Relaxed crystal structures

CsNiO2 (C2/m), relaxed in r2SCAN+U:
{"group": "C2/m", "cell": {"a": 12.253, "b": 5.292, "c": 5.409, "beta": 91.38}, "sites": [["Cs", "4i", 0.1853, 0, 0.2447], ["Ni", "4i", 0.4985, 0, 0.25], ["O", "4i", 0.4008, 0, 0.0009], ["O", "4i", 0.4011, 0, 0.5067]]}

CsO2 (Pnma), relaxed in r2SCAN+U:
{"group": "Pnma", "cell": {"a": 8.645, "b": 7.348, "c": 4.469}, "sites": [["Cs", "4c", 0.1162, 0.25, 0.7187], ["O", "8d", 0.1357, 0.6595, 0.7518]]}
